Relaxed structures from a DFT study of the Σ83 (735)[11-2] symmetric tilt grain boundary in fcc Ag

They can include metastable forms and reference structures, such as a clean host or a free molecule. Learned potentials proposed many of the starting structures, and made any amorphous part.

One form of the boundary (Ag56), relaxed in r2SCAN:
{"group": "P2_1", "cell": {"a": 5.028, "b": 25.904, "c": 7.68, "beta": 96.26}, "sites": [["Ag", "2a", 0.0136, 0.77, 0.5033], ["Ag", "2a", 0.0208, 0.4705, 0.5922], ["Ag", "2a", 0.0325, 0.0071, 0.7673], ["Ag", "2a", 0.0706, 0.7301, 0.8867], ["Ag", "2a", 0.0893, 0.4365, 0.9579], ["Ag", "2a", 0.0959, 0.0406, 0.1303], ["Ag", "2a", 0.1307, 0.6979, 0.2408], ["Ag", "2a", 0.1553, 0.4011, 0.3172], ["Ag", "2a", 0.1556, 0.0757, 0.4909], ["Ag", "2a", 0.1943, 0.6643, 0.6033], ["Ag", "2a", 0.1954, 0.3665, 0.6751], ["Ag", "2a", 0.2086, 0.8255, 0.7923], ["Ag", "2a", 0.2151, 0.1112, 0.8539], ["Ag", "2a", 0.2554, 0.6281, 0.9665], ["Ag", "2a", 0.2593, 0.854, 0.1371], ["Ag", "2a", 0.2637, 0.3248, 0.0262], ["Ag", "2a", 0.2769, 0.145, 0.2138], ["Ag", "2a", 0.3146, 0.5936, 0.3286], ["Ag", "2a", 0.3294, 0.8804, 0.4993], ["Ag", "2a", 0.3325, 0.1792, 0.5769], ["Ag", "2a", 0.3719, 0.559, 0.6886], ["Ag", "2a", 0.389, 0.9233, 0.8631], ["Ag", "2a", 0.3971, 0.2181, 0.9386], ["Ag", "2a", 0.4345, 0.525, 0.0505], ["Ag", "2a", 0.4408, 0.2499, 0.2988], ["Ag", "2a", 0.4493, 0.9548, 0.2285], ["Ag", "2a", 0.4878, 0.7796, 0.3465], ["Ag", "2a", 0.4937, 0.4889, 0.4142]]}

One form of the boundary (Ag56), relaxed in r2SCAN:
{"group": "P2_1", "cell": {"a": 5.028, "b": 25.903, "c": 7.68, "beta": 96.26}, "sites": [["Ag", "2a", 0.0129, 0.7199, 0.0036], ["Ag", "2a", 0.0207, 0.4205, 0.0924], ["Ag", "2a", 0.0327, 0.957, 0.267], ["Ag", "2a", 0.0704, 0.6801, 0.387], ["Ag", "2a", 0.089, 0.3865, 0.458], ["Ag", "2a", 0.0961, 0.9905, 0.6301], ["Ag", "2a", 0.1304, 0.6479, 0.7411], ["Ag", "2a", 0.1552, 0.3511, 0.8174], ["Ag", "2a", 0.1558, 0.0257, 0.9907], ["Ag", "2a", 0.1939, 0.6143, 0.1036], ["Ag", "2a", 0.1952, 0.3164, 0.1753], ["Ag", "2a", 0.2088, 0.7755, 0.292], ["Ag", "2a", 0.2153, 0.0612, 0.3536], ["Ag", "2a", 0.2552, 0.5781, 0.4668], ["Ag", "2a", 0.2597, 0.804, 0.6369], ["Ag", "2a", 0.2634, 0.2748, 0.5266], ["Ag", "2a", 0.277, 0.0949, 0.7135], ["Ag", "2a", 0.3144, 0.5436, 0.8289], ["Ag", "2a", 0.3295, 0.8305, 0.999], ["Ag", "2a", 0.3329, 0.1292, 0.0766], ["Ag", "2a", 0.3718, 0.5089, 0.1889], ["Ag", "2a", 0.3893, 0.8732, 0.3629], ["Ag", "2a", 0.3972, 0.1681, 0.4382], ["Ag", "2a", 0.4343, 0.4749, 0.5507], ["Ag", "2a", 0.4412, 0.1998, 0.7984], ["Ag", "2a", 0.4495, 0.9048, 0.7283], ["Ag", "2a", 0.4871, 0.7296, 0.8471], ["Ag", "2a", 0.4935, 0.4389, 0.9145]]}

One form of the boundary (Ag56), relaxed in r2SCAN:
{"group": "P2_1", "cell": {"a": 5.028, "b": 25.902, "c": 7.68, "beta": 96.26}, "sites": [["Ag", "2a", 0.0072, 0.5608, 0.5847], ["Ag", "2a", 0.0147, 0.27, 0.6516], ["Ag", "2a", 0.0497, 0.095, 0.7726], ["Ag", "2a", 0.0579, 0.8002, 0.7025], ["Ag", "2a", 0.0666, 0.5248, 0.9485], ["Ag", "2a", 0.1021, 0.8314, 0.063], ["Ag", "2a", 0.1099, 0.1265, 0.1378], ["Ag", "2a", 0.1291, 0.4908, 0.3102], ["Ag", "2a", 0.1659, 0.8706, 0.4241], ["Ag", "2a", 0.1701, 0.1691, 0.5017], ["Ag", "2a", 0.1866, 0.4562, 0.6703], ["Ag", "2a", 0.2223, 0.9048, 0.7875], ["Ag", "2a", 0.2371, 0.7249, 0.9726], ["Ag", "2a", 0.2394, 0.1958, 0.8638], ["Ag", "2a", 0.2455, 0.4216, 0.0323], ["Ag", "2a", 0.2838, 0.9385, 0.1473], ["Ag", "2a", 0.2907, 0.2242, 0.2087], ["Ag", "2a", 0.3053, 0.6835, 0.324], ["Ag", "2a", 0.3072, 0.3855, 0.3955], ["Ag", "2a", 0.3433, 0.974, 0.5102], ["Ag", "2a", 0.3454, 0.6486, 0.6817], ["Ag", "2a", 0.3704, 0.3518, 0.7581], ["Ag", "2a", 0.4031, 0.0092, 0.8709], ["Ag", "2a", 0.4118, 0.6133, 0.0412], ["Ag", "2a", 0.4301, 0.3195, 0.1121], ["Ag", "2a", 0.4665, 0.0427, 0.2338], ["Ag", "2a", 0.4799, 0.5792, 0.4066], ["Ag", "2a", 0.489, 0.2799, 0.4958]]}

One form of the boundary (Ag56), relaxed in r2SCAN:
{"group": "P2_1", "cell": {"a": 5.028, "b": 25.991, "c": 7.68, "beta": 96.26}, "sites": [["Ag", "2a", 0.0125, 0.0603, 0.3404], ["Ag", "2a", 0.0437, 0.5242, 0.0203], ["Ag", "2a", 0.0711, 0.7766, 0.3067], ["Ag", "2a", 0.0736, 0.0939, 0.7011], ["Ag", "2a", 0.1057, 0.8287, 0.9826], ["Ag", "2a", 0.1087, 0.4905, 0.3841], ["Ag", "2a", 0.1336, 0.1273, 0.0633], ["Ag", "2a", 0.1454, 0.7577, 0.6761], ["Ag", "2a", 0.1689, 0.4549, 0.7447], ["Ag", "2a", 0.1915, 0.166, 0.4282], ["Ag", "2a", 0.1971, 0.8745, 0.356], ["Ag", "2a", 0.2226, 0.7179, 0.0287], ["Ag", "2a", 0.2234, 0.4215, 0.103], ["Ag", "2a", 0.2335, 0.9055, 0.7117], ["Ag", "2a", 0.2654, 0.1967, 0.7882], ["Ag", "2a", 0.2776, 0.6807, 0.397], ["Ag", "2a", 0.2786, 0.3844, 0.4714], ["Ag", "2a", 0.3017, 0.2278, 0.1439], ["Ag", "2a", 0.3075, 0.9362, 0.0717], ["Ag", "2a", 0.3323, 0.6474, 0.7554], ["Ag", "2a", 0.3554, 0.3444, 0.8238], ["Ag", "2a", 0.3651, 0.9749, 0.4366], ["Ag", "2a", 0.3925, 0.6117, 0.1159], ["Ag", "2a", 0.3934, 0.2735, 0.5173], ["Ag", "2a", 0.4252, 0.0083, 0.7989], ["Ag", "2a", 0.4298, 0.3256, 0.1933], ["Ag", "2a", 0.4574, 0.578, 0.4798], ["Ag", "2a", 0.4863, 0.0419, 0.1595]]}

One form of the boundary (Ag60), relaxed in r2SCAN:
60
Lattice="5.0276 0 0 -0.8379 7.634 0 0 0 27.6945" pbc="T T T"
Ag 3.823 5.257 0.247
Ag 1.315 3.878 0.728
Ag 3.837 2.498 1.162
Ag 1.31 1.116 1.611
Ag 2.988 7.364 2.061
Ag 0.481 5.994 2.497
Ag 2.987 4.614 2.951
Ag 0.487 3.219 3.455
Ag 3.011 1.845 3.832
Ag 0.461 0.452 4.314
Ag 2.15 6.712 4.826
Ag -0.379 5.384 5.142
Ag 2.236 3.967 5.682
Ag 4.692 2.455 6.191
Ag 2.181 1.251 6.424
Ag 0.372 4.679 7.618
Ag 2.873 6.07 7.596
Ag 0.335 7.312 8.351
Ag 3.762 1.109 8.689
Ag 1.229 2.44 9.037
Ag 3.664 3.842 9.576
Ag 1.222 5.219 10.149
Ag 3.697 6.585 10.493
Ag 2.055 0.371 10.964
Ag 4.572 1.741 11.377
Ag 2.045 3.103 11.849
Ag -0.49 4.485 12.319
Ag 2.042 5.876 12.784
Ag -0.473 7.257 13.195
Ag 2.883 1.003 13.652
Ag 0.367 2.377 14.094
Ag 2.874 3.756 14.575
Ag 0.352 5.136 15.009
Ag 2.88 6.518 15.458
Ag 1.201 0.27 15.908
Ag 3.708 1.64 16.345
Ag 1.202 3.02 16.799
Ag 3.703 4.415 17.302
Ag 1.179 5.789 17.679
Ag 3.729 7.182 18.161
Ag 2.04 0.922 18.673
Ag 4.568 2.25 18.989
Ag 1.953 3.667 19.529
Ag -0.502 5.179 20.038
Ag 2.009 6.383 20.271
Ag 1.317 1.564 21.443
Ag 3.817 2.955 21.465
Ag 3.855 0.322 22.198
Ag 0.428 6.525 22.536
Ag 2.961 5.194 22.884
Ag 0.526 3.792 23.424
Ag 2.967 2.415 23.996
Ag 0.493 1.049 24.34
Ag 2.135 7.263 24.811
Ag -0.382 5.893 25.224
Ag 2.144 4.531 25.696
Ag 4.68 3.149 26.166
Ag 2.148 1.758 26.631
Ag 4.662 0.377 27.042
Ag 1.307 6.631 27.499

The cleaved cell (Ag60), relaxed in r2SCAN:
60
Lattice="5.0276 0 0 -0.8379 7.634 0 0 0 40.6945" pbc="T T F"
Ag 0.361 4.646 7.021
Ag 2.874 5.968 7.398
Ag 0.367 7.35 7.797
Ag 3.719 1.078 8.212
Ag 1.195 2.444 8.612
Ag 3.683 3.793 9.071
Ag 1.204 5.198 9.605
Ag 3.717 6.603 10.047
Ag 2.04 0.372 10.471
Ag 4.559 1.752 10.92
Ag 2.046 3.122 11.379
Ag -0.487 4.503 11.826
Ag 2.027 5.888 12.276
Ag -0.478 7.277 12.731
Ag 2.874 1.023 13.175
Ag 0.362 2.403 13.623
Ag 2.877 3.785 14.095
Ag 0.352 5.161 14.534
Ag 2.873 6.541 14.975
Ag 1.199 0.299 15.439
Ag 3.706 1.667 15.875
Ag 1.204 3.049 16.328
Ag 3.7 4.445 16.832
Ag 1.178 5.814 17.211
Ag 3.726 7.209 17.689
Ag 2.039 0.955 18.206
Ag 4.571 2.284 18.52
Ag 1.961 3.697 19.068
Ag -0.507 5.206 19.575
Ag 2.004 6.419 19.806
Ag 1.334 1.58 20.993
Ag 3.834 2.966 21.009
Ag 3.872 0.33 21.75
Ag 0.445 6.534 22.09
Ag 2.973 5.201 22.43
Ag 0.537 3.795 22.981
Ag 2.984 2.42 23.548
Ag 0.507 1.055 23.894
Ag 2.149 7.265 24.366
Ag -0.369 5.895 24.778
Ag 2.162 4.535 25.252
Ag -0.336 3.152 25.731
Ag 2.158 1.759 26.19
Ag 4.675 0.378 26.597
Ag 1.32 6.63 27.064
Ag 3.839 5.258 27.511
Ag 1.33 3.88 27.975
Ag 3.835 2.488 28.423
Ag 1.315 1.097 28.874
Ag 3.006 7.351 29.315
Ag 0.493 5.984 29.774
Ag 3.01 4.605 30.227
Ag 0.494 3.201 30.653
Ag 3.006 1.795 31.091
Ag 0.456 0.389 31.625
Ag 2.159 6.674 32.085
Ag -0.342 5.309 32.487
Ag 2.17 3.947 32.903
Ag 4.677 2.566 33.297
Ag 2.164 1.241 33.674
